Relaxed structures: I4/mmm Ba2PbO4(001) on Pm-3m RbAu(110)

6 cells of Ba2PbO4(001) on 5 of RbAu(110), with [2-10] along [1-1-2]; the film is strained by +5.0% and −1.0% in the plane and −1.0% along its normal. The learned potential PET-MAD placed the film on the substrate, for up to three pairs of terminations. DFT then relaxed up to 6 Å on each side of the interface, with the rest of the substrate held and the rest of the film rigid, and the same atoms of each slab alone.

The interface (40 Au, 36 Ba, 72 O, 18 Pb and 40 Rb atoms), relaxed in r2SCAN+rVV10:
206
Lattice="-8.093 5.7226 0 -4.0465 -11.4453 0 0 0 53.76" pbc="T T F"
Rb -8.096 -8.575 6.853
Rb -4.05 -8.575 6.853
Rb -8.096 -2.853 6.853
Rb -4.05 -2.853 6.853
Rb -8.096 2.87 6.853
Au -10.124 -5.71 7.035
Au -6.077 -5.71 7.035
Au -2.031 -5.71 7.035
Au -6.077 0.012 7.035
Au -2.031 0.012 7.035
Au -6.072 -8.578 9.706
Au -10.118 -2.856 9.706
Au -6.072 -2.856 9.706
Au -2.025 -2.856 9.706
Au -6.072 2.867 9.706
Rb -4.05 -11.442 9.786
Rb -8.096 -5.719 9.786
Rb -4.05 -5.719 9.786
Rb -8.096 0.004 9.786
Rb -4.05 0.004 9.786
Rb -4.046 -8.584 12.591
Au -10.116 -5.723 12.591
Au -6.07 -5.723 12.591
Au -2.023 -5.723 12.591
Rb -8.093 -2.861 12.591
Rb -4.046 -2.861 12.591
Au -6.07 0 12.591
Au -2.023 0 12.591
Rb -8.093 2.861 12.591
Rb -4.046 2.861 12.591
Au -6.07 -8.584 15.452
Rb -8.093 -5.723 15.452
Rb -4.046 -5.723 15.452
Au -10.116 -2.861 15.452
Au -6.07 -2.861 15.452
Au -2.023 -2.861 15.452
Rb -8.093 0 15.452
Rb -4.046 0 15.452
Rb 0 0 15.452
Au -6.07 2.861 15.452
Rb -4.046 -8.584 18.313
Au -10.116 -5.723 18.313
Au -6.07 -5.723 18.313
Au -2.023 -5.723 18.313
Rb -8.093 -2.861 18.313
Rb -4.046 -2.861 18.313
Au -6.07 0 18.313
Au -2.023 0 18.313
Rb -8.093 2.861 18.313
Rb -4.046 2.861 18.313
Au -6.07 -8.584 21.174
Rb -8.093 -5.723 21.174
Rb -4.046 -5.723 21.174
Au -10.116 -2.861 21.174
Au -6.07 -2.861 21.174
Au -2.023 -2.861 21.174
Rb -8.093 0 21.174
Rb -4.046 0 21.174
Rb 0 0 21.174
Au -6.07 2.861 21.174
Rb -8.16 -2.869 23.918
Rb -7.941 2.926 23.889
Au -2.038 -5.628 23.962
Rb -4.221 -2.945 23.968
Au -6.119 -0.039 24
Au -9.984 -5.756 24.05
Au -6.057 -5.811 24.06
Rb -3.973 2.732 24.074
Rb -4.004 -8.614 24.156
Au -2.11 -0.254 24.237
Au -1.971 -2.435 26.378
Rb -8.204 0.504 26.679
Rb -12.067 -5.527 26.863
Au -6.735 -2.785 26.9
Au -6.152 -8.747 27.005
Rb -7.879 -5.892 26.95
Rb -3.767 -5.538 26.998
Au -9.649 -2.674 26.978
Rb -4.424 -0.388 26.973
Au -5.903 2.967 26.956
O -2.397 -5.285 29.415
O -4.378 -11.07 29.512
O -5.117 -1.025 29.625
O -7.231 -6.762 29.661
O -6.823 2.08 29.735
Ba -3.607 -8.36 29.754
O -8.789 -3.7 29.782
Ba -1.563 -2.57 29.775
Ba -4.024 1.57 29.829
Ba -6.109 -4.25 29.889
Ba -7.833 -0.625 29.932
Ba -9.898 -6.289 29.962
O -5.855 -9.101 31.319
O -3.819 -3.377 31.319
O -4.793 -6.244 31.434
Pb -2.799 -5.305 31.527
O -2.76 -0.512 31.47
O -9.892 -1.517 31.579
Pb -0.782 0.422 31.594
Pb -6.818 -7.167 31.703
Pb -4.778 -1.437 31.673
O -7.865 4.207 31.667
O -10.899 -4.365 31.823
O -6.831 -2.435 31.777
O -8.883 1.342 31.784
Pb -6.849 2.272 31.832
O -4.817 3.279 31.789
Pb -8.867 -3.44 31.865
O -5.807 0.412 32.196
O -7.808 -5.298 32.261
Ba -3.81 -8.121 33.553
Ba -10.024 -6.3 33.612
Ba -5.589 -4.331 33.577
Ba -1.796 -2.43 33.552
Ba -7.997 -0.543 33.605
Ba -3.605 1.371 33.577
O -2.933 -5.284 33.727
O -6.519 -7.472 33.804
O -4.498 -1.728 33.791
O -0.917 0.451 33.763
O -9.057 -3.105 33.926
O -7.02 2.538 33.918
O -3.784 -8.167 36.101
O -9.854 -6.26 36.101
O -5.808 -4.352 36.101
O -1.761 -2.445 36.101
O -7.831 -0.537 36.101
O -3.784 1.37 36.101
Ba -6.819 -7.212 36.363
Ba -2.772 -5.304 36.363
Ba -8.842 -3.397 36.363
Ba -4.796 -1.489 36.363
Ba -0.749 0.418 36.363
Ba -6.819 2.326 36.363
O -5.807 -9.119 38.243
Pb -3.785 -8.165 38.244
Pb -9.855 -6.258 38.244
O -4.796 -6.257 38.243
O -7.831 -5.304 38.243
Pb -5.809 -4.35 38.244
O -10.866 -4.349 38.243
O -3.784 -3.397 38.243
O -6.819 -2.442 38.243
Pb -1.762 -2.443 38.244
O -9.854 -1.489 38.243
Pb -7.832 -0.535 38.244
O -2.773 -0.534 38.243
O -5.807 0.418 38.243
O -8.843 1.374 38.243
Pb -3.785 1.372 38.244
O -4.796 3.281 38.243
O -7.831 4.234 38.243
Ba -6.819 -7.212 40.123
Ba -2.772 -5.305 40.123
Ba -8.842 -3.397 40.123
Ba -4.795 -1.49 40.123
Ba -0.749 0.418 40.123
Ba -6.819 2.325 40.123
O -3.787 -8.167 40.387
O -9.856 -6.259 40.387
O -5.81 -4.352 40.387
O -1.763 -2.444 40.387
O -7.833 -0.536 40.387
O -3.787 1.371 40.387
O -6.821 -7.209 42.654
O -2.774 -5.301 42.654
O -8.844 -3.394 42.654
O -4.797 -1.486 42.654
O -0.751 0.421 42.654
O -6.821 2.329 42.654
Ba -3.791 -8.171 42.903
Ba -9.861 -6.263 42.903
Ba -5.814 -4.356 42.903
Ba -1.768 -2.448 42.903
Ba -7.837 -0.541 42.903
Ba -3.791 1.367 42.903
O -5.818 -9.127 44.796
Pb -6.822 -7.214 44.792
O -4.799 -6.262 44.806
O -7.842 -5.312 44.796
Pb -2.776 -5.307 44.792
O -10.869 -4.355 44.806
Pb -8.846 -3.399 44.792
O -3.795 -3.404 44.796
O -6.822 -2.447 44.806
O -9.865 -1.497 44.796
Pb -4.799 -1.492 44.792
O -2.776 -0.54 44.806
O -5.818 0.411 44.796
Pb -0.753 0.416 44.792
O -8.846 1.368 44.806
Pb -6.822 2.323 44.792
O -4.799 3.276 44.806
O -7.842 4.226 44.796
Ba -3.78 -8.172 46.654
Ba -9.85 -6.264 46.654
Ba -5.803 -4.356 46.654
Ba -1.756 -2.449 46.654
Ba -7.826 -0.541 46.654
Ba -3.78 1.366 46.654
O -6.829 -7.212 46.903
O -2.783 -5.305 46.903
O -8.852 -3.397 46.903
O -4.806 -1.49 46.903
O -0.759 0.418 46.903
O -6.829 2.325 46.903

The strained slab of I4/mmm Ba2PbO4(001) alone (36 Ba, 72 O and 18 Pb atoms), relaxed in r2SCAN+rVV10:
126
Lattice="-8.093 5.7226 0 -4.0465 -11.4453 0 0 0 30.72" pbc="T T F"
O -3.17 -5.409 6.664
O -1.152 0.321 6.663
O -8.465 -3.743 6.807
O -6.449 1.955 6.81
O -6.89 -6.975 6.865
O -4.883 -1.249 6.87
Ba -3.898 -8.02 6.982
Ba -9.538 -6.241 7.015
Ba -5.795 -4.401 7.028
Ba -1.865 -2.3 6.983
Ba -7.525 -0.53 7.014
Ba -3.775 1.316 7.027
O -9.8 -1.491 8.546
O -7.768 4.231 8.526
O -10.865 -4.338 8.61
O -8.844 1.386 8.617
O -5.759 -9.097 8.739
Pb -2.744 -5.304 8.729
O -3.74 -3.373 8.726
Pb -0.717 0.416 8.727
O -4.783 -6.259 8.95
Pb -8.814 -3.404 8.856
O -2.759 -0.539 8.947
Pb -6.789 2.316 8.855
Pb -6.803 -7.202 8.972
O -6.79 -2.445 8.973
Pb -4.781 -1.478 8.976
O -4.763 3.274 8.959
O -7.857 -5.328 9.282
O -5.829 0.397 9.307
Ba -3.756 -8.193 10.721
Ba -10.025 -6.25 10.733
Ba -1.736 -2.471 10.723
Ba -8.006 -0.525 10.733
Ba -5.656 -4.344 10.752
Ba -3.627 1.381 10.751
O -2.634 -5.31 10.901
O -0.605 0.405 10.899
O -9.112 -3.19 10.967
O -7.088 2.546 10.965
O -6.619 -7.459 11.064
O -4.583 -1.75 11.065
O -3.778 -8.169 13.254
O -9.848 -6.262 13.254
O -5.801 -4.354 13.254
O -1.755 -2.447 13.254
O -7.825 -0.539 13.254
O -3.778 1.369 13.254
Ba -6.813 -7.214 13.516
Ba -2.766 -5.306 13.516
Ba -8.836 -3.399 13.516
Ba -4.789 -1.491 13.516
Ba -0.743 0.416 13.516
Ba -6.813 2.324 13.516
O -5.801 -9.121 15.396
Pb -3.779 -8.167 15.397
Pb -9.849 -6.26 15.397
O -4.79 -6.259 15.396
O -7.824 -5.306 15.396
O -10.86 -4.351 15.396
Pb -5.802 -4.352 15.397
O -3.778 -3.399 15.396
O -6.813 -2.443 15.396
Pb -1.756 -2.445 15.397
O -9.847 -1.491 15.396
Pb -7.825 -0.537 15.397
O -2.767 -0.536 15.396
O -5.801 0.417 15.396
O -8.836 1.372 15.396
Pb -3.779 1.37 15.397
O -4.79 3.279 15.396
O -7.824 4.232 15.396
Ba -6.812 -7.214 17.276
Ba -2.766 -5.307 17.276
Ba -8.835 -3.399 17.276
Ba -4.789 -1.492 17.276
Ba -0.742 0.416 17.276
Ba -6.812 2.323 17.276
O -3.78 -8.169 17.54
O -9.85 -6.261 17.54
O -5.803 -4.353 17.54
O -1.757 -2.446 17.54
O -7.827 -0.538 17.54
O -3.78 1.369 17.54
O -6.814 -7.211 19.807
O -2.768 -5.303 19.807
O -8.837 -3.396 19.807
O -4.791 -1.488 19.807
O -0.744 0.42 19.807
O -6.814 2.327 19.807
Ba -3.784 -8.173 20.056
Ba -9.854 -6.265 20.056
Ba -5.808 -4.358 20.056
Ba -1.761 -2.45 20.056
Ba -7.831 -0.543 20.056
Ba -3.784 1.365 20.056
O -5.812 -9.129 21.95
Pb -6.816 -7.216 21.946
O -7.835 -5.313 21.95
Pb -2.769 -5.309 21.946
Pb -8.839 -3.401 21.946
O -3.789 -3.406 21.95
O -9.858 -1.498 21.95
Pb -4.793 -1.494 21.946
O -5.812 0.409 21.95
Pb -0.746 0.414 21.946
Pb -6.816 2.321 21.946
O -7.835 4.224 21.95
O -4.793 -6.264 21.959
O -10.863 -4.356 21.959
O -6.816 -2.449 21.959
O -2.77 -0.541 21.959
O -8.839 1.366 21.959
O -4.793 3.274 21.959
Ba -3.773 -8.173 23.807
Ba -9.843 -6.266 23.807
Ba -5.797 -4.358 23.807
Ba -1.75 -2.451 23.807
Ba -7.82 -0.543 23.807
Ba -3.773 1.364 23.807
O -6.823 -7.214 24.056
O -2.776 -5.307 24.056
O -8.846 -3.399 24.056
O -4.8 -1.492 24.056
O -0.753 0.416 24.056
O -6.823 2.323 24.056
